Relaxed surfaces of Cs2Pd3SnSe6 (R-3m)

Miller indices refer to the conventional cell with roughly a = 7.6 Å, c = 20.3 Å. A slab's termination, or an adsorbate's site, needn't be the most stable one. Unless it was free, the lattice is the bulk crystal's, which may come from another functional.

A (0001) slab (4 Cs, 6 Pd, 12 Se and 2 Sn atoms), relaxed in r2SCAN+rVV10:
24
Lattice="7.4267 0 0 -3.7133 6.4317 0 0 0 29.1248" pbc="T T F"
Cs 0 0 8.299
Se 3.713 0.159 9.634
Se 1.994 3.137 9.634
Se 5.433 3.137 9.634
Pd 1.869 1.079 11.008
Pd 5.557 1.079 11.008
Sn 0 4.288 10.984
Pd 3.713 4.273 11.008
Se 0 1.988 12.362
Se -1.992 5.438 12.362
Se 1.992 5.438 12.362
Cs 3.713 2.144 13.854
Cs 0 4.288 15.27
Se 1.722 0.994 16.763
Se 5.705 0.994 16.763
Se 3.713 4.444 16.763
Sn 3.713 2.144 18.141
Pd 0 2.158 18.117
Pd -1.844 5.352 18.117
Pd 1.844 5.352 18.117
Se -1.719 3.295 19.491
Se 1.719 3.295 19.491
Se 0 6.273 19.491
Cs 0 0 20.825
